Relaxed point defects in Sr5Ge2Te2 (Cmce)

Each is one defect in a periodic cell, named by the atoms that it adds and removes. Nearby atoms may have rearranged, and its site needn't be the most stable one. Unless it was free, the lattice is the bulk crystal's, which may come from another functional.

One Te vacancy (Ge16Sr40Te15), relaxed in r2SCAN+rVV10:
71
Lattice="0 -8.4067 8.4167 0 8.4067 8.4167 -16.6083 0 16.8333" pbc="T T T"
Sr -2.155 -1.43 5.626
Sr -2.155 2.775 7
Te -3.406 0 8.417
Sr -2.155 -2.775 9.834
Sr -6.142 1.43 9.833
Sr -2.163 5.63 9.836
Sr -2.166 -6.977 11.211
Sr -6.144 -2.775 11.211
Sr -2.155 1.43 11.207
Ge -8.304 3.235 11.656
Te -3.405 -4.203 12.625
Te -11.724 0.009 12.649
Sr -8.308 0.001 12.627
Te -4.897 0.001 12.624
Te -3.403 4.203 12.625
Ge -8.315 -3.229 13.597
Ge -8.304 5.171 13.594
Sr -6.144 -5.631 14.04
Sr -2.166 -1.43 14.039
Sr -10.467 2.777 14.046
Sr -6.14 2.775 14.044
Sr -10.481 -1.413 15.424
Sr -6.145 -1.428 15.415
Sr -2.163 2.777 15.414
Sr -6.142 6.977 15.417
Ge -8.308 0.968 15.868
Te -11.721 -4.179 16.823
Sr -8.308 -4.199 16.827
Te -4.896 -4.204 16.831
Te -3.417 0 16.833
Sr -0.021 0 16.833
Te -11.721 4.179 16.844
Sr -8.308 4.199 16.84
Te -4.896 4.204 16.836
Ge -8.308 -0.968 17.799
Ge -8.312 7.437 17.803
Sr -14.42 -2.711 18.241
Sr -10.481 1.413 18.243
Sr -10.472 -6.972 18.252
Sr -6.145 1.428 18.252
Sr -10.467 -2.777 19.621
Sr -6.14 -2.775 19.623
Sr -14.436 1.426 19.587
Sr -10.476 5.634 19.63
Ge -16.599 -0.964 20.07
Ge -8.315 3.229 20.069
Sr -16.59 -4.203 21.042
Te -13.195 -4.203 21.042
Te -11.724 -0.009 21.017
Sr -8.308 -0.001 21.04
Te -4.897 -0.001 21.043
Sr -16.598 4.203 21.042
Te -13.203 4.203 21.042
Ge -16.603 0.971 22.005
Sr -14.445 -1.433 22.46
Sr -10.476 2.773 22.453
Sr -14.436 6.981 22.496
Sr -14.42 -5.696 23.842
Sr -10.472 -1.435 23.832
Sr -14.445 2.777 23.833
Ge -16.596 -3.246 24.278
Ge -8.312 0.969 24.28
Ge -16.598 5.18 24.289
Sr -16.603 0 25.25
Te -13.194 0 25.25
Ge -16.598 -5.18 26.211
Ge -16.596 3.246 26.222
Sr -14.445 -2.777 26.667
Sr -14.445 1.433 28.04
Ge -16.603 -0.971 28.495
Ge -16.599 0.964 30.43
